Relaxed structures: amorphous Si94Sr6 oxynitride with 67% N

A learned potential made each cell by melting and quenching, and DFT then relaxed it at 0 K.

A cell of the glass, with its volume free (N40O20Si39Sr2), relaxed in r2SCAN+rVV10:
101
Lattice="10.5684 0 0 0 10.5684 0 0 0 10.5684" pbc="T T T"
Si 1.518 1.151 0.332
Si 1.533 5.635 0.251
Si 6.843 5.907 0.276
Si 9.822 8.706 0.369
Si 8.966 1.221 0.491
Si 4.193 9.941 0.471
N 4.894 2.691 0.589
O 3.711 8.367 0.558
Si 5.701 1.132 0.825
O 0.809 8.89 0.796
O 6.861 7.325 0.974
N 0.014 1.055 1.205
Si 3.39 3.431 1.158
N 7.028 4.357 1.16
N 7.345 1.561 1.406
N 2.517 1.996 1.441
N 9.305 7.669 1.497
N 1.185 5.99 1.926
N 4.591 0.232 1.981
Si 7.21 3.114 2.348
Si 10.234 6.732 2.545
Si 7.655 7.342 2.487
Si 3.146 0.903 2.662
N 3.367 4.227 2.716
Si 0.409 0.724 2.832
O 1.856 10.498 2.865
Si 2.502 5.723 3.049
N 8.742 5.949 2.958
O 3.511 7.002 2.965
O 6.142 6.824 3.185
N 8.528 3.215 3.432
N 7.85 8.715 3.431
O 9.887 10.323 3.448
N 5.856 2.953 3.561
Sr 6.707 0.19 3.744
O 0.441 2.123 3.71
Si 4.078 3.206 3.916
Si 4.819 7.317 3.891
Si 8.583 4.812 4.126
N 10.516 7.599 4.078
Si 9.339 8.922 4.125
N 3.318 1.671 4.173
O 4.857 8.918 4.419
O 1.813 5.728 4.54
Si 9.762 2.746 4.558
N 7.15 5.047 4.987
Si 6.092 3.738 5.11
O 4.486 6.48 5.239
N 9.864 4.361 5.254
Si 1.031 6.982 5.272
N 4.395 3.918 5.415
O 2.061 8.203 5.517
O 9.252 1.626 5.597
Si 2.437 1.225 5.684
N 9.065 9.485 5.748
O 0.985 0.39 5.775
O 6.882 7.67 5.859
Si 4.859 9.402 5.999
O 6.334 10.089 6.238
Si 9.969 0.328 6.333
Si 7.164 6.126 6.268
N 3.453 10.427 6.327
O 6.552 2.969 6.496
Si 7.6 8.989 6.502
N 2.363 2.56 6.692
Si 3.41 3.838 6.848
Si 9.964 5.099 6.836
Si 2.703 8.924 6.792
N 0.6 6.429 6.928
Si 4.461 6.489 6.859
N 8.632 6.166 7.092
N 4.268 8.209 7.129
N 5.922 5.595 7.299
N 3.256 5.522 7.634
Si 6.014 3.874 7.762
N 9.742 0.326 7.963
O 1.615 8.819 7.982
N 9.815 3.949 8.116
N 7.749 8.628 8.164
N 4.428 3.495 8.275
Si 0.837 7.412 8.383
Sr 3.783 1.156 8.551
Si 8.491 7.064 8.578
Si 9.004 9.704 8.781
N 6.916 3.348 9.085
Si 3.93 4.949 9.206
N 9.909 8.007 9.171
Si 8.464 4.025 9.289
Si 0.112 3.245 9.459
O 1.323 2.149 9.578
N 8.119 5.766 9.67
N 1.782 7.035 9.796
N 5.436 0.05 10.135
N 5.349 5.353 10.109
N 9.233 2.716 10.215
O 0.383 4.675 10.234
N 2.541 10.361 10.37
Si 5.988 3.775 10.489
N 8.9 10.106 10.451
N 2.89 4.59 10.555
Si 2.175 8.608 10.565

A cell of the glass, with its volume free (N40O19Si38Sr3), relaxed in r2SCAN+rVV10:
100
Lattice="10.6241 0 0 0 10.6241 0 0 0 10.6241" pbc="T T T"
N 8.463 5.173 0.025
N 2.505 10.62 0.233
Si 7.893 3.61 0.517
Si 3.323 1.513 0.561
N 6.053 3.769 0.572
Si 5.193 5.383 0.569
N 8.519 0.312 0.972
Si 10.146 10.473 1.045
Si 2.348 4.43 1.298
N 6.31 6.543 1.275
Si 0.007 7.586 1.271
Si 6.048 0.283 1.386
O 2.696 2.8 1.384
Si 8.045 6.212 1.387
O 0.327 9.137 1.475
N 4.383 0.554 1.586
O 1.476 6.942 1.558
N 3.919 8.233 1.643
O 6.301 9.272 1.56
Si 3.293 9.85 1.57
N 3.75 5.441 1.79
N 9.069 7.462 1.844
N 8.534 2.987 2.057
Si 5.582 7.903 2.093
Si 2.897 6.999 2.311
N 10.451 0.823 2.379
Si 8.594 1.268 2.48
O 1.42 4.639 2.653
N 6.735 1.03 2.774
O 2.339 10.019 2.853
N 8.371 5.486 3
Si 0.999 0.078 3.391
Si 8.932 3.945 3.45
Sr 5.305 4.066 3.686
Si 9.046 6.94 3.768
O 0.058 6.98 3.792
O 2.482 7.503 3.849
N 5.649 7.585 3.805
Si 5.688 0.83 4.124
O 4.099 1.147 4.185
N 10.438 3.349 4.178
Si 1.312 4.182 4.235
N 8.275 8.515 4.276
N 8.905 1.035 4.436
N 0.277 9.496 4.391
N 1.432 1.275 4.5
Si 1.079 7.941 4.617
N 2.887 3.537 4.802
Si 6.641 8.604 4.767
Si 9.272 9.792 4.823
N 8.031 3.678 4.896
O 6.094 10.104 4.894
Si 10.516 1.853 5.022
Si 2.921 1.845 5.084
O 6.143 2.007 5.156
Si 7.74 2.131 5.394
O 6.485 5.512 5.395
Si 5.32 6.687 5.352
N 9.16 6.176 5.614
N 1.214 5.064 5.729
N 3.981 5.886 5.715
Si 7.939 5.054 5.981
Si 2.89 4.744 6.154
O 6.196 7.867 6.184
N 0.954 7.649 6.324
O 8.871 9.886 6.402
Si 0.056 6.093 6.483
N 10.541 1.225 6.651
N 2.908 1.54 6.773
N 8.024 1.937 7.008
O 3.704 8.508 7.163
Si 1.445 0.768 7.312
Si 9.006 0.623 7.371
Si 2.206 8.178 7.502
N 7.936 4.615 7.676
N 3.022 4.153 7.813
N 1.485 9.766 8.076
Si 7.606 3.048 8.222
N 10.27 5.814 8.227
Si 2.947 2.494 8.31
Sr 9.663 8.551 8.4
O 6.006 2.912 8.473
N 2.174 6.816 8.627
Sr 5.556 7.962 8.608
N 1.548 1.616 8.843
O 7.849 7.111 8.849
N 8.43 10.606 8.776
Si 8.588 5.694 8.893
Si 3.144 5.399 9.084
Si 0.851 6.095 9.451
Si 1.47 0.076 9.559
N 4.648 5.766 9.673
N 3.915 2.271 9.763
N 8.293 2.611 9.776
Si 5.571 2.528 9.993
Si 7.972 0.894 10.07
O 10.598 10.498 10.119
N 1.849 4.929 10.311
O 10.591 7.198 10.299
N 6.297 1.004 10.472

A cell of the glass, with its volume free (N40O20Si39Sr2), relaxed in r2SCAN+rVV10:
101
Lattice="10.6765 0 0 0 10.6765 0 0 0 10.6765" pbc="T T T"
Si 1.916 7.969 0.03
Si 10.288 0.963 0.212
N 6.899 3.384 0.424
Si 2.779 1.586 0.54
Si 0.217 3.391 0.511
Si 5.2 3.979 0.505
O 5.764 7.621 0.473
N 0.519 6.979 0.596
Sr 8.723 8.369 0.565
N 1.118 1.914 0.709
N 4.283 2.515 0.676
Si 5.018 0.856 1.029
O 3.164 7.966 1.035
N 9.498 10.643 1.3
Si 5.948 6.569 1.665
N 5.16 5.113 1.753
N 3.485 0.536 1.851
N 6.443 1.076 1.871
N 0.096 4.45 1.933
O 7.601 6.522 1.943
Si 7.211 2.652 1.976
Si 0.592 6.122 2.116
N 8.841 2.421 2.481
N 1.273 9.13 2.46
Si 2.545 8.072 2.552
Si 9.176 0.721 2.772
O 2.104 6.42 2.753
Si 9.637 3.8 3.115
O 10.3 6.718 3.264
O 5.891 7.234 3.265
Si 3.592 10.459 3.405
Sr 3.653 4.318 3.54
N 3.822 8.736 3.456
Si 6.369 1.056 3.597
N 6.436 2.843 3.636
N 8.378 4.791 3.645
Si 7.529 6.327 3.674
Si 0.89 9.985 3.824
N 7.864 0.223 3.884
N 10.508 0.665 3.864
N 4.96 0.407 4.265
N 8.262 7.678 4.444
Si 4.856 7.856 4.437
O 10.413 3.306 4.454
Si 9.957 7.536 4.615
N 2.338 10.609 4.557
Si 7.212 4.007 4.655
O 3.985 6.523 4.871
N 0.304 8.849 4.985
Si 10.484 1.829 5.148
N 6.556 5.577 5.076
Si 8.152 0.197 5.57
N 5.752 8.79 5.64
N 2.237 4.661 5.664
Si 5.263 0.034 5.933
Si 7.412 8.187 5.903
N 1.305 1.936 5.966
Si 2.315 0.59 6.092
Si 3.007 6.055 6.132
O 10.375 6.818 6.079
N 9.147 1.436 6.181
N 6.702 0.872 6.298
N 7.591 3.699 6.319
O 8.346 9.452 6.312
Si 0.957 8.478 6.512
Si 1.548 3.5 6.653
Si 7.164 5.39 6.708
N 3.881 0.767 6.81
N 2.385 7.593 6.751
Si 7.731 2.132 7.006
N 7.937 6.949 7.045
O 1.501 10.153 7.155
O 0.037 3.834 7.26
Si 9.578 7.197 7.531
N 3.925 5.847 7.567
O 2.465 3.036 7.931
N 10.524 8.612 7.874
O 4.916 3.031 8.022
Si 3.672 1.958 8.14
O 6.343 5.199 8.072
Si 3.31 7.305 8.245
Si 4.856 4.663 8.336
O 7.591 1.99 8.637
Si 10.148 4.458 8.621
N 10.187 6.156 8.664
Si 0.681 9.857 8.686
N 4.302 8.604 8.866
O 8.597 4.236 8.985
O 10.433 0.289 9.374
N 3.137 1.017 9.478
N 2.22 6.844 9.461
O 7.24 8.858 9.454
Si 3.559 10.011 9.641
Si 0.78 6.068 9.797
Si 8.068 2.971 9.869
N 0.653 4.381 9.9
O 4.606 4.785 9.909
Si 5.747 8.778 9.949
N 1.869 9.472 9.889
N 9.531 2.485 10.583
N 5.019 10.236 10.574

A cell of the glass, with its volume free (N40O19Si38Sr3), relaxed in r2SCAN+rVV10:
100
Lattice="10.697 0 0 0 10.697 0 0 0 10.697" pbc="T T T"
N 1.264 0.71 0.018
Si 4.962 1.056 0.127
O 3.645 2.168 0.056
Si 0.65 4.178 0.152
Si 6.291 3.84 0.338
N 2.665 7.76 0.328
O 9.079 0.94 0.397
N 7.985 4.159 0.359
N 10.438 9.046 0.473
Si 8.796 8.503 0.768
Si 10.648 1.29 0.914
N 10.522 2.957 1.019
N 8.806 6.85 1.146
O 1.553 4.996 1.194
Si 8.915 3.389 1.604
N 4.651 0.916 1.823
N 5.452 3.756 1.761
Si 4.205 2.696 1.903
Si 2.734 7.735 1.932
Si 0.017 9.283 2.142
N 0.017 0.344 2.366
O 3.818 8.902 2.444
N 8.822 9.307 2.428
N 8.446 2.078 2.598
N 2.91 3.245 2.747
N 9.094 4.644 2.683
Si 2.242 4.833 2.663
O 3.155 6.27 2.681
O 6.327 9.62 2.652
Si 4.814 10.146 2.724
Si 9.001 0.457 2.783
N 1.202 8.259 2.815
Si 8.536 6.28 2.881
N 6.996 6.945 3.121
Si 7.293 8.546 3.455
Sr 1.95 1.2 3.762
Sr 5.415 5.161 3.826
N 1.107 4.997 3.928
Si 10.114 4.833 4.044
O 4.473 10.576 4.262
Si 8.576 2.372 4.376
N 9.423 6.347 4.404
N 8.937 0.644 4.464
Si 1.14 8.348 4.547
O 10.457 9.142 4.829
N 10.041 3.271 4.906
O 2.352 9.412 4.862
N 7.225 3.114 4.985
N 7.624 8.9 5.056
Si 8.999 9.823 5.193
N 3.369 4.983 5.338
Si 1.793 5.513 5.42
Si 3.87 9.591 5.418
O 1.473 7.12 5.545
O 4.645 2.609 5.602
O 4.673 8.214 5.784
Si 6.208 2.388 6.03
N 2.044 2.325 6.104
Si 3.406 3.521 6.136
O 6.431 0.774 6.316
Si 0.38 3.09 6.284
Sr 8.432 6.911 6.594
O 0.946 0.039 6.748
N 0.997 4.637 6.848
N 8.95 10.171 6.828
N 3.734 10.572 6.77
Si 2.346 0.867 6.992
Si 7.277 10.372 7.167
O 10.239 2.078 7.297
Si 10.22 0.423 7.445
Si 5.066 7.859 7.36
N 6.208 3.17 7.658
N 5.629 6.246 7.688
N 3.598 3.982 7.822
N 6.385 9.015 7.845
Si 5.154 4.555 8.189
Si 2.053 4.635 8.306
N 3.796 8.404 8.393
Si 3.817 10.166 8.47
N 7.581 0.73 8.602
N 2.771 0.902 8.64
Si 6.711 2.109 8.827
O 2.196 6.178 8.793
O 1.442 8.88 8.998
N 10.118 10.581 9.021
N 8.074 6.332 9.164
Si 6.423 6.339 9.313
Si 2.558 7.68 9.419
N 1.559 3.462 9.554
Si 6.252 9.121 9.619
Si 8.633 0.073 9.794
N 5.645 4.869 9.801
N 5.002 10.396 9.783
Si 2.231 1.888 9.884
Si 0.626 9.867 9.969
O 5.83 7.641 10.134
O 10.308 5.202 10.175
N 6.191 2.184 10.391
N 7.777 9.405 10.381
Si 8.782 5.679 10.527

A cell of the glass, with its volume free (N40O20Si39Sr2), relaxed in r2SCAN+rVV10:
101
Lattice="11.017 0 0 0 11.017 0 0 0 11.017" pbc="T T T"
N 4.042 1.977 0.099
Sr 1.708 0.588 0.16
O 8.752 3.418 0.161
Si 7.784 10.876 0.234
N 10.804 7.614 0.277
N 6.074 0.058 0.468
O 6.464 4.634 0.521
N 8.703 9.38 0.496
Si 5.032 5.381 0.67
N 1.274 5.276 0.828
O 5.44 6.97 0.827
N 8.566 0.949 1.415
Si 9.319 2.543 1.431
N 3.473 10.14 1.499
N 10.97 2.753 1.608
Si 5.072 10.471 1.742
Si 0.436 8.106 1.802
Si 0.395 4.319 1.979
Si 2.342 5.844 2.021
O 0.901 9.69 1.982
N 4 5.216 2.057
N 7.854 7.355 2.106
N 2.052 7.55 2.126
Si 8.712 8.827 2.145
Si 6.165 7.546 2.2
O 5.879 9.122 2.244
N 9.989 5.147 2.502
Si 2.496 9.241 2.454
O 5.228 0.605 2.921
O 8.518 3.033 2.864
Si 9.117 6.505 2.913
N 10.094 7.987 2.874
Si 8.59 0.607 3.205
N 1.526 4.896 3.223
O 8.268 9.973 3.178
Si 4.626 5.421 3.627
N 5.764 6.739 3.667
Si 9.255 4.19 3.752
N 10.108 0.72 3.87
O 2.556 9.423 4.112
N 5.79 4.364 4.34
N 8.397 5.643 4.26
Si 5.804 0.668 4.392
N 7.422 1.12 4.481
Si 1.772 5.674 4.707
O 3.452 5.696 4.696
Si 6.785 5.766 4.695
Sr 10.701 9.53 4.915
N 10.15 3.459 5.029
Si 10.389 1.725 5.127
N 1.299 7.226 5.06
O 5.62 10.198 5.064
N 4.952 1.865 5.414
Si 2.368 8.41 5.436
Si 5.606 3.433 5.728
O 0.767 1.313 5.874
N 1.404 4.638 6.031
O 3.958 8.272 6.035
Si 7.778 1.553 6.132
Si 4.817 9.656 6.326
O 9.346 1.391 6.405
Si 3.778 1.358 6.474
N 7.169 3.178 6.479
Si 10.781 4.193 6.489
N 6.737 5.872 6.501
O 1.573 9.291 6.613
N 3.598 10.797 6.732
N 4.473 4.366 6.805
Si 2.735 4.084 6.952
O 7.051 0.474 7.1
N 9.48 5.159 7.144
N 2.729 2.401 7.164
Si 7.837 4.589 7.254
Si 5.243 5.796 7.258
Si 1.121 1.659 7.466
N 0.191 3.095 7.821
N 5.756 9.289 7.789
Si 2.294 10.179 7.856
O 2.366 4.822 8.387
N 4.506 6.726 8.44
Si 6.516 10.775 8.439
N 1.278 0.345 8.455
Si 4.433 8.459 8.543
Si 9.34 5.747 8.839
O 5.275 0.648 9.005
N 7.838 4.705 8.992
N 3.145 9.291 8.973
Si 0.761 3.921 9.196
N 8.911 7.332 9.217
Si 3.184 5.942 9.374
N 10.818 5.267 9.594
O 7.743 10.795 9.554
N 2.106 6.988 9.91
O 6.582 2.469 10.093
N 1.706 2.987 10.153
Si 7.386 3.827 10.428
N 4.031 4.82 10.39
Si 5.439 1.352 10.498
Si 9.373 8.119 10.543
Si 3.255 3.282 10.567
Si 0.777 6.334 10.601

A cell of the glass, with its volume free (N40O20Si39Sr2), relaxed in r2SCAN+rVV10:
101
Lattice="10.7759 0 0 0 10.7759 0 0 0 10.7759" pbc="T T T"
N 9.256 3.066 0.249
N 9.002 8.804 0.217
Si 7.521 3.224 0.408
N 6.529 7.468 0.357
Si 5.854 5.923 0.745
Si 10.251 5.895 0.742
N 0.517 7.342 0.664
O 7.389 10.456 0.829
N 0.03 0.812 0.918
O 1.135 3.364 1.018
O 3.308 1.821 1.101
N 6.694 4.5 1.085
Si 10.536 2.422 1.176
Si 7.942 7.818 1.184
Si 6.593 0.982 1.321
N 8.746 6.369 1.45
Si 1.712 7.404 1.91
N 3.372 7.97 1.943
N 7.501 2.19 2.009
N 2.324 5.726 2.117
Si 1.298 4.379 2.301
N 10.57 5.141 2.27
N 5.306 0.551 2.37
Si 4.197 1.89 2.475
N 5.353 5.865 2.455
Sr 9.996 10.187 2.647
O 10.094 2.65 2.732
Si 6.256 4.336 2.67
Si 3.805 6.397 2.705
O 7.66 8.344 2.743
O 4.967 3.3 2.892
Si 9.032 5.527 2.948
Si 8.537 2.587 3.222
N 7.912 4.256 3.471
N 1.423 8.604 3.471
O 1.67 3.48 3.601
Si 3.172 8.486 3.582
Si 5.008 0.161 4.008
N 3.707 1.412 4.089
N 8.807 1.205 4.194
O 3.557 6.977 4.233
N 9.156 6.671 4.278
Si 8.004 7.953 4.301
N 4.208 9.513 4.469
O 8.54 9.404 4.817
N 0.428 0.026 5.001
O 0.684 5.373 5.003
Si 1.142 3.796 5.132
Si 0.951 9.236 5.095
Si 7.985 0.129 5.216
N 6.312 0.294 5.168
Si 3.656 2.551 5.341
O 6.818 7.582 5.305
Si 10.13 1.236 5.415
Si 10.274 6.361 5.558
N 10.47 2.954 5.65
O 5.727 5.289 5.814
N 0.13 7.897 5.979
N 5.162 2.491 6.109
N 2.524 3.475 6.063
Si 4.042 9.149 6.172
O 7.748 3.651 6.312
N 2.334 8.957 6.284
Si 6.143 3.853 6.491
Si 5.992 6.805 6.467
N 8.868 0.705 6.584
O 4.628 7.684 6.571
Si 5.735 0.911 6.677
Si 9.353 3.757 6.759
N 9.809 5.446 7.026
Si 1.478 7.711 6.991
N 4.724 10.366 7.197
O 5.618 4.094 8.015
N 1.503 6.482 8.047
Si 8.532 1.313 8.135
N 6.653 1.371 8.081
N 6.597 6.669 8.069
N 9.443 2.84 8.211
Si 10.635 6.144 8.442
Sr 3.212 4.742 8.507
O 10.043 7.602 8.904
Si 5.082 9.857 8.877
Si 6.391 5.191 8.973
O 4.472 8.369 9.166
N 6.721 9.36 9.195
N 9.184 0.333 9.405
Si 5.473 1.721 9.382
O 3.984 2.607 9.413
Si 5.955 7.644 9.487
Si 9.268 3.897 9.574
N 7.659 4.332 9.598
O 1.653 1.156 9.653
N 4.471 0.329 9.832
N 10.392 5.193 9.863
O 0.638 9.606 9.88
N 5.132 5.825 9.974
Si 0.175 0.382 10.117
Si 8.03 9.986 10.14
Si 3.163 1.382 10.263
Si 10.485 8.352 10.283
N 6.383 2.001 10.718
